Relaxed point defects in RbTaCu2Te4 (Ama2)

Each is one defect in a periodic cell, named by the atoms that it adds and removes. Nearby atoms may have rearranged, and its site needn't be the most stable one. Unless it was free, the lattice is the bulk crystal's, which may come from another functional.

One Cu vacancy (Cu15Rb8Ta8Te32), relaxed in r2SCAN+rVV10:
63
Lattice="8.1544 0 -5.9504 8.1544 0 5.9504 0 -20.3538 0" pbc="T T T"
Cu 8.153 -10.178 -5.913
Te 8.256 -12.318 -4.461
Te 8.054 -8.043 -4.452
Rb 6.162 -16.6 -4.44
Te 10.193 -16.086 -4.409
Rb 10.193 -3.679 -4.443
Ta 10.193 -18.205 -2.95
Cu 6.124 -12.295 -2.991
Cu 10.193 -8.058 -2.994
Ta 6.125 -2.14 -2.992
Cu 4.09 -20.321 -2.935
Cu 8.198 -0.018 -2.926
Cu 12.188 -0.018 -2.926
Te 10.193 -10.201 -1.557
Te 6.12 -10.144 -1.562
Te 4.116 -18.206 -1.474
Te 6.132 -14.44 -1.52
Rb 10.193 -13.939 -1.469
Rb 6.116 -6.399 -1.471
Rb 14.27 -6.399 -1.471
Te 10.193 -5.907 -1.536
Te 8.251 -2.155 -1.462
Te 12.135 -2.155 -1.462
Te 3.983 -2.117 -1.485
Te 8.032 -18.262 -1.441
Te 12.354 -18.262 -1.441
Rb 2.039 -14.053 -1.436
Cu 10.193 -18.252 -0.009
Ta 6.12 -12.304 -0.019
Ta 14.266 -12.304 -0.019
Cu 4.078 -10.178 0.038
Cu 8.155 -10.173 0.047
Cu 12.231 -10.173 0.047
Ta 2.039 -8.049 -0.017
Ta 10.193 -8.037 -0.022
Cu 6.109 -2.122 -0.006
Cu 14.277 -2.122 -0.006
Te 2.039 -20.274 1.381
Te 6.086 -20.338 1.421
Te 14.3 -20.338 1.421
Te 10.193 -16.086 1.415
Te 10.193 -0.056 1.408
Rb 6.07 -16.6 1.511
Te 3.976 -12.318 1.49
Te 8.253 -12.31 1.508
Te 12.133 -12.31 1.508
Te 4.178 -8.043 1.499
Te 8.057 -8.029 1.499
Te 12.329 -8.029 1.499
Te 6.11 -4.276 1.453
Te 14.276 -4.276 1.453
Rb 10.193 -3.797 1.506
Ta 10.193 -18.226 2.924
Cu 8.142 -20.321 3.015
Cu 6.107 -12.295 2.96
Cu 10.193 -8.049 2.965
Ta 6.107 -2.14 2.959
Te 6.099 -14.44 4.431
Te 10.193 -10.208 4.388
Te 6.111 -10.144 4.389
Te 10.193 -5.903 4.443
Te 8.115 -18.206 4.476
Te 8.249 -2.117 4.466
